Relaxed structures: R-3m RbNdO2(0001) on P42/mnm SnO2(100)

8 cells of RbNdO2(0001) on 6 of SnO2(100), with [1-100] along [001]; the film is strained by +1.8% and −1.9% in the plane and +0.2% along its normal. The learned potential PET-MAD placed the film on the substrate, for up to three pairs of terminations. DFT then relaxed up to 6 Å on each side of the interface, with the rest of the substrate held and the rest of the film rigid, and the same atoms of each slab alone.

The interface (24 Nd, 144 O, 24 Rb and 48 Sn atoms), relaxed in r2SCAN+rVV10:
240
Lattice="6.4097 0 0 0 14.2559 0 0 0 53.76" pbc="T T F"
O 3.204 1.725 6.619
O 6.409 1.725 6.619
O 3.204 6.477 6.619
O 6.409 6.477 6.619
O 3.204 11.229 6.619
O 6.409 11.229 6.619
Sn 1.601 2.321 7.654
Sn 4.806 2.321 7.654
Sn 1.601 7.073 7.654
Sn 4.806 7.073 7.654
Sn 1.601 11.825 7.654
Sn 4.806 11.825 7.654
O 0 3.425 8.513
O 3.205 3.425 8.513
O 0 8.177 8.513
O 3.205 8.177 8.513
O 0 12.929 8.513
O 3.205 12.929 8.513
O 1.601 0.973 9.171
O 4.806 0.973 9.171
O 1.601 5.725 9.171
O 4.806 5.725 9.171
O 1.601 10.477 9.171
O 4.806 10.477 9.171
Sn 3.203 0.005 10.056
Sn 6.408 0.005 10.056
Sn 3.203 4.757 10.056
Sn 6.408 4.757 10.056
Sn 3.203 9.509 10.056
Sn 6.408 9.509 10.056
O 1.601 3.822 10.963
O 4.806 3.822 10.963
O 1.601 8.574 10.963
O 4.806 8.574 10.963
O 1.601 13.326 10.963
O 4.806 13.326 10.963
O 0 1.451 11.515
O 3.205 1.451 11.515
O 0 6.203 11.515
O 3.205 6.203 11.515
O 0 10.955 11.515
O 3.205 10.955 11.515
Sn 1.602 2.376 12.428
Sn 4.807 2.376 12.428
Sn 1.602 7.128 12.428
Sn 4.807 7.128 12.428
Sn 1.602 11.88 12.428
Sn 4.807 11.88 12.428
O 0 3.299 13.351
O 3.205 3.299 13.351
O 0 8.052 13.351
O 3.205 8.052 13.351
O 0 12.803 13.351
O 3.205 12.803 13.351
O 1.602 0.923 13.88
O 4.807 0.923 13.88
O 1.602 5.676 13.88
O 4.807 5.676 13.88
O 1.602 10.427 13.88
O 4.807 10.427 13.88
Sn 0 0 14.803
Sn 3.205 0 14.803
Sn 0 4.752 14.803
Sn 3.205 4.752 14.803
Sn 0 9.504 14.803
Sn 3.205 9.504 14.803
O 1.602 3.828 15.727
O 4.807 3.828 15.727
O 1.602 8.58 15.727
O 4.807 8.58 15.727
O 1.602 13.332 15.727
O 4.807 13.332 15.727
O 0 1.452 16.256
O 3.205 1.452 16.256
O 0 6.204 16.256
O 3.205 6.204 16.256
O 0 10.956 16.256
O 3.205 10.956 16.256
Sn 1.602 2.376 17.179
Sn 4.807 2.376 17.179
Sn 1.602 7.128 17.179
Sn 4.807 7.128 17.179
Sn 1.602 11.88 17.179
Sn 4.807 11.88 17.179
O 0 3.299 18.103
O 3.205 3.299 18.103
O 0 8.052 18.103
O 3.205 8.052 18.103
O 0 12.803 18.103
O 3.205 12.803 18.103
O 1.602 0.923 18.632
O 4.807 0.923 18.632
O 1.602 5.676 18.632
O 4.807 5.676 18.632
O 1.602 10.427 18.632
O 4.807 10.427 18.632
Sn 0 0 19.555
Sn 3.205 0 19.555
Sn 0 4.752 19.555
Sn 3.205 4.752 19.555
Sn 0 9.504 19.555
Sn 3.205 9.504 19.555
O 1.601 3.837 20.495
O 4.808 3.837 20.495
O 1.601 8.59 20.496
O 4.808 8.59 20.496
O 1.601 13.338 20.495
O 4.808 13.339 20.495
O 0 1.447 21.025
O 3.204 1.436 21.039
O 0 6.202 21.027
O 3.205 6.191 21.039
O 0 10.948 21.027
O 3.205 10.936 21.041
Sn 1.597 2.376 21.927
Sn 4.812 2.376 21.927
Sn 1.597 7.132 21.928
Sn 4.812 7.133 21.929
Sn 1.597 11.877 21.928
Sn 4.812 11.877 21.928
O 0 3.328 22.875
O 3.205 3.318 22.853
O 0 8.081 22.887
O 3.204 8.071 22.861
O 0 12.828 22.876
O 3.204 12.817 22.853
O 1.589 1.038 23.481
O 4.82 1.037 23.477
O 1.589 5.796 23.479
O 4.819 5.796 23.479
O 1.588 10.54 23.485
O 4.821 10.542 23.486
Sn 3.205 4.723 24.283
Sn 3.205 9.472 24.295
Sn 3.205 14.219 24.283
Sn 6.409 4.692 24.364
Sn 6.409 9.441 24.385
Sn 6.409 14.189 24.369
O 1.633 4.161 25.439
O 4.775 4.158 25.438
O 1.636 13.651 25.441
O 4.772 13.657 25.443
O 1.641 8.923 25.471
O 4.768 8.916 25.466
Rb 3.172 7.335 27.818
Rb 3.178 0.133 27.945
Rb 3.188 3.688 27.909
Rb 3.165 10.87 27.873
O 4.296 1.934 29.829
O 4.297 5.508 29.794
O 4.29 9.079 29.784
O 4.29 12.631 29.814
O 1.272 3.715 29.945
O 1.278 7.29 29.906
O 1.28 10.86 29.916
O 1.274 0.161 29.954
Nd 5.506 0.159 30.894
Nd 5.505 3.727 30.882
Nd 5.505 7.29 30.854
Nd 5.506 10.85 30.869
Nd 2.278 1.944 31.103
Nd 2.28 5.512 31.065
Nd 2.279 9.069 31.066
Nd 2.277 12.629 31.097
O 0.093 1.944 32.188
O 0.097 5.517 32.164
O 3.403 7.292 32.244
O 0.097 9.069 32.159
O 0.095 12.624 32.181
O 3.401 0.156 32.273
O 3.401 3.734 32.261
O 3.402 10.844 32.257
Rb 1.236 0.16 34.252
Rb 4.441 1.942 34.252
Rb 1.236 3.724 34.252
Rb 4.441 5.506 34.252
Rb 1.236 7.288 34.252
Rb 4.441 9.07 34.252
Rb 1.236 10.852 34.252
Rb 4.441 12.634 34.252
O 5.496 0.161 36.321
O 2.291 1.943 36.321
O 5.496 3.725 36.321
O 2.291 5.507 36.321
O 5.496 7.289 36.321
O 2.291 9.071 36.321
O 5.496 10.853 36.321
O 2.291 12.635 36.321
Nd 3.373 0.161 37.517
Nd 0.168 1.942 37.517
Nd 3.373 3.724 37.517
Nd 0.168 5.506 37.517
Nd 3.373 7.288 37.517
Nd 0.168 9.07 37.517
Nd 3.373 10.852 37.517
Nd 0.168 12.634 37.517
O 1.25 0.16 38.712
O 4.455 1.942 38.712
O 1.25 3.724 38.712
O 4.455 5.506 38.712
O 1.25 7.288 38.712
O 4.455 9.07 38.712
O 1.25 10.852 38.712
O 4.455 12.634 38.712
Rb 5.51 0.16 40.781
Rb 2.305 1.942 40.781
Rb 5.51 3.724 40.781
Rb 2.305 5.506 40.781
Rb 5.51 7.288 40.781
Rb 2.305 9.07 40.781
Rb 5.51 10.852 40.781
Rb 2.305 12.634 40.781
O 3.334 0.157 42.756
O 0.252 1.938 42.84
O 3.334 3.721 42.756
O 0.252 5.502 42.84
O 3.334 7.285 42.756
O 0.252 9.066 42.84
O 3.334 10.849 42.756
O 0.252 12.63 42.84
Nd 4.478 1.938 43.931
Nd 4.478 5.502 43.931
Nd 4.478 9.066 43.931
Nd 4.478 12.63 43.931
Nd 1.25 0.157 44.192
Nd 1.25 3.721 44.192
Nd 1.25 7.285 44.192
Nd 1.25 10.849 44.192
O 5.481 0.155 45.156
O 5.481 3.719 45.156
O 5.481 7.283 45.156
O 5.481 10.847 45.156
O 2.47 1.939 45.331
O 2.47 5.503 45.331
O 2.47 9.067 45.331
O 2.47 12.631 45.331
Rb 3.639 0.16 47.127
Rb 3.639 3.724 47.127
Rb 3.639 7.288 47.127
Rb 3.639 10.852 47.127

The strained slab of R-3m RbNdO2(0001) alone (24 Nd, 48 O and 24 Rb atoms), relaxed in r2SCAN+rVV10:
96
Lattice="6.4097 0 0 0 14.2559 0 0 0 33.6" pbc="T T F"
Rb 3.148 0.157 7.323
Rb 3.149 3.721 7.322
Rb 3.148 7.287 7.323
Rb 3.148 10.85 7.323
O 4.284 1.94 9.017
O 4.284 5.504 9.017
O 4.283 9.068 9.017
O 4.284 12.632 9.017
O 1.281 0.158 9.173
O 1.281 3.722 9.173
O 1.281 7.286 9.173
O 1.281 10.85 9.173
Nd 5.513 0.158 10.164
Nd 5.513 3.722 10.164
Nd 5.513 7.286 10.164
Nd 5.513 10.85 10.164
Nd 2.272 1.94 10.392
Nd 2.272 5.504 10.392
Nd 2.272 9.068 10.393
Nd 2.272 12.632 10.393
O 0.095 1.94 11.431
O 0.095 5.504 11.431
O 0.095 9.068 11.431
O 0.095 12.632 11.431
O 3.419 0.158 11.512
O 3.419 3.722 11.511
O 3.419 7.286 11.511
O 3.419 10.85 11.512
Rb 1.244 0.157 13.538
Rb 4.449 1.939 13.538
Rb 1.244 3.721 13.538
Rb 4.449 5.503 13.538
Rb 1.244 7.285 13.538
Rb 4.449 9.067 13.538
Rb 1.244 10.849 13.538
Rb 4.449 12.631 13.538
O 5.504 0.158 15.607
O 2.299 1.94 15.607
O 5.504 3.722 15.607
O 2.299 5.504 15.607
O 5.504 7.286 15.607
O 2.299 9.068 15.607
O 5.504 10.85 15.607
O 2.299 12.632 15.607
Nd 3.381 0.157 16.803
Nd 0.176 1.94 16.803
Nd 3.381 3.721 16.803
Nd 0.176 5.503 16.803
Nd 3.381 7.285 16.803
Nd 0.176 9.067 16.803
Nd 3.381 10.849 16.803
Nd 0.176 12.631 16.803
O 1.258 0.157 17.999
O 4.462 1.939 17.999
O 1.258 3.721 17.999
O 4.462 5.503 17.999
O 1.258 7.285 17.999
O 4.462 9.067 17.999
O 1.258 10.849 17.999
O 4.462 12.631 17.999
Rb 5.517 0.157 20.068
Rb 2.313 1.939 20.068
Rb 5.517 3.721 20.068
Rb 2.313 5.503 20.068
Rb 5.517 7.285 20.068
Rb 2.313 9.067 20.068
Rb 5.517 10.849 20.068
Rb 2.313 12.631 20.068
O 3.342 0.154 22.043
O 3.342 3.718 22.043
O 3.342 7.282 22.043
O 3.342 10.846 22.043
O 0.26 1.935 22.127
O 0.26 5.499 22.127
O 0.26 9.063 22.127
O 0.26 12.627 22.127
Nd 4.486 1.935 23.217
Nd 4.486 5.499 23.217
Nd 4.486 9.063 23.217
Nd 4.486 12.627 23.217
Nd 1.258 0.154 23.479
Nd 1.258 3.718 23.479
Nd 1.258 7.282 23.479
Nd 1.258 10.846 23.479
O 5.489 0.152 24.442
O 5.489 3.716 24.442
O 5.489 7.28 24.442
O 5.489 10.844 24.442
O 2.478 1.936 24.617
O 2.478 5.5 24.617
O 2.478 9.064 24.617
O 2.478 12.628 24.617
Rb 3.647 0.157 26.413
Rb 3.647 3.721 26.413
Rb 3.647 7.285 26.413
Rb 3.647 10.849 26.413
